Relaxed crystal structures

SrHgSn (P63/mmc), relaxed in r2SCAN+rVV10:
{"group": "P6_3/mmc", "cell": {"a": 4.833, "c": 8.889}, "sites": [["Sr", "2a", 0, 0, 0], ["Hg", "2c", "1/3", "2/3", 0.25], ["Sn", "2d", "1/3", "2/3", 0.75]]}

CaHgSn (P63/mmc), relaxed in r2SCAN+rVV10:
{"group": "P6_3/mmc", "cell": {"a": 4.792, "c": 8.064}, "sites": [["Ca", "2a", 0, 0, 0], ["Hg", "2c", "1/3", "2/3", 0.25], ["Sn", "2d", "1/3", "2/3", 0.75]]}

BaHgGa (P63/mmc), relaxed in r2SCAN+rVV10:
{"group": "P6_3/mmc", "cell": {"a": 4.778, "c": 9.119}, "sites": [["Ba", "2a", 0, 0, 0], ["Hg", "2c", "1/3", "2/3", 0.25], ["Ga", "2d", "1/3", "2/3", 0.75]]}

BaPtHg (P63/mmc), relaxed in r2SCAN+rVV10:
{"group": "P6_3/mmc", "cell": {"a": 4.775, "c": 8.429}, "sites": [["Ba", "2a", 0, 0, 0], ["Hg", "2c", "1/3", "2/3", 0.25], ["Pt", "2d", "1/3", "2/3", 0.75]]}

BaHgPb (P63/mmc), relaxed in PBEsol:
{"group": "P6_3/mmc", "cell": {"a": 5.063, "c": 9.068}, "sites": [["Ba", "2a", 0, 0, 0], ["Hg", "2c", "1/3", "2/3", 0.25], ["Pb", "2d", "1/3", "2/3", 0.75]]}

BaHgPb (P63/mmc), relaxed in r2SCAN+rVV10:
{"group": "P6_3/mmc", "cell": {"a": 5.045, "c": 9.384}, "sites": [["Ba", "2a", 0, 0, 0], ["Hg", "2c", "1/3", "2/3", 0.25], ["Pb", "2d", "1/3", "2/3", 0.75]]}

SrHgSi (P63/mmc), relaxed in r2SCAN+rVV10:
{"group": "P6_3/mmc", "cell": {"a": 4.475, "c": 8.919}, "sites": [["Sr", "2a", 0, 0, 0], ["Hg", "2c", "1/3", "2/3", 0.25], ["Si", "2d", "1/3", "2/3", 0.75]]}

CaHgSi (P63/mmc), relaxed in r2SCAN+rVV10:
{"group": "P6_3/mmc", "cell": {"a": 4.406, "c": 8.212}, "sites": [["Ca", "2a", 0, 0, 0], ["Hg", "2c", "1/3", "2/3", 0.25], ["Si", "2d", "1/3", "2/3", 0.75]]}

BaHgSi (P63/mmc), relaxed in r2SCAN+rVV10:
{"group": "P6_3/mmc", "cell": {"a": 4.558, "c": 9.617}, "sites": [["Ba", "2a", 0, 0, 0], ["Hg", "2c", "1/3", "2/3", 0.25], ["Si", "2d", "1/3", "2/3", 0.75]]}

LaHgGa (P63/mmc), relaxed in PBEsol:
{"group": "P6_3/mmc", "cell": {"a": 4.677, "c": 7.721}, "sites": [["La", "2a", 0, 0, 0], ["Hg", "2c", "1/3", "2/3", 0.25], ["Ga", "2d", "1/3", "2/3", 0.75]]}

LaHgCd (P63/mmc), relaxed in PBEsol:
{"group": "P6_3/mmc", "cell": {"a": 5.004, "c": 6.967}, "sites": [["La", "2a", 0, 0, 0], ["Hg", "2c", "1/3", "2/3", 0.25], ["Cd", "2d", "1/3", "2/3", 0.75]]}

LaHgCd (P63/mmc), relaxed in r2SCAN+rVV10:
{"group": "P6_3/mmc", "cell": {"a": 5.006, "c": 7.186}, "sites": [["La", "2a", 0, 0, 0], ["Hg", "2c", "1/3", "2/3", 0.25], ["Cd", "2d", "1/3", "2/3", 0.75]]}
